Relaxed structures from a DFT study of the aqueous cleavage of the In-Sb bond of In(OH)2(H2O)-SbH2 (a cluster model of InSb) by water; 3 further explicit waters, hydrolysis

They can include metastable forms and fragments. Learned potentials proposed many of the starting structures.

The reactants' complex (14 H, 1 In, 7 O and 1 Sb atoms, singlet), relaxed in B3LYP-D4 in a continuum of water:
23
pbc="F F F"
O -0.812 1.541 1.45
In -0.686 1.422 -0.815
O -0.655 -0.691 -0.969
O 1.388 1.721 -0.81
Sb -2.637 3.079 -1.895
O -0.997 -2.13 1.262
O 1.665 -2.028 -1.182
O 2.671 -0.129 0.624
O 0.685 -0.34 2.494
H -1.715 1.42 1.786
H -1.306 -0.97 -1.632
H -0.241 0.838 1.906
H 1.597 2.66 -0.693
H -3.789 1.808 -1.766
H -2.204 2.562 -3.478
H -0.907 -1.624 0.405
H -0.652 -3.015 1.071
H 0.786 -1.557 -1.147
H 1.492 -2.909 -0.82
H 2.456 -0.899 0.051
H 2.254 0.63 0.127
H 0.145 -1.095 2.154
H 1.462 -0.296 1.877

The products' complex (14 H, 1 In, 7 O and 1 Sb atoms, singlet), relaxed in B3LYP-D4 in a continuum of water:
23
pbc="F F F"
O 0.067 0.722 3.449
In 0.681 -1.445 0.183
O 1.791 0.086 -0.637
O 0.621 -3.298 -0.681
Sb -0.446 -0.029 -3.593
O -1.395 -0.707 0.164
O 1.058 -1.421 2.207
O 0.613 2.472 -0.478
O -1.309 1.626 1.267
H 0.469 -0.087 3.017
H 1.986 -0.108 -1.567
H -0.627 2.04 0.68
H 0.374 -3.189 -1.613
H -1.674 -0.521 -4.695
H -1.616 0.658 -2.537
H -1.431 0.225 0.59
H 1.088 1.595 -0.556
H 0.736 -2.235 2.624
H -0.533 -1.535 -2.769
H -1.725 -0.6 -0.746
H 0.821 1.267 3.719
H -0.82 1.395 2.097
H 1.27 3.09 -0.125

An intermediate (14 H, 1 In, 7 O and 1 Sb atoms, singlet), relaxed in B3LYP-D4 in a continuum of water:
23
pbc="F F F"
O 0.783 1.161 -1.201
In -1.007 0.272 -0.624
O -2.657 0.279 -1.872
O -1.094 -0.721 1.203
Sb -1.914 2.928 0.725
O 0.805 -2.397 1.974
O 3.111 -0.049 -0.848
O 1.878 -2.479 -0.546
O -0.317 -1.604 -1.676
H 0.781 2.094 -0.937
H -3.227 1.024 -1.628
H 2.417 -1.652 -0.623
H -1.401 -0.112 1.891
H -3.564 3.322 0.851
H -1.528 3.245 2.351
H 1.369 -1.947 2.621
H -1.411 4.437 0.122
H 0.094 -1.73 1.735
H 2.249 0.456 -0.947
H 1.583 -2.498 0.398
H 3.507 0.281 -0.028
H 0.521 -1.998 -1.265
H -0.98 -2.313 -1.675

A reactant or product on its own (6 H, 1 In, 3 O and 1 Sb atoms, singlet), relaxed in B3LYP-D4 in a continuum of water:
11
pbc="F F F"
O -1.112 -1.36 -0.042
In -0.034 0.737 -0.012
O -0.65 1.147 -1.964
O -1.577 1.599 1.098
Sb 2.546 0.442 0.978
H -0.655 -2 -0.615
H 0.086 0.996 -2.576
H -1.125 -1.775 0.838
H -2.349 1.727 0.526
H 1.992 -0.805 2.027
H 2.879 -0.708 -0.257
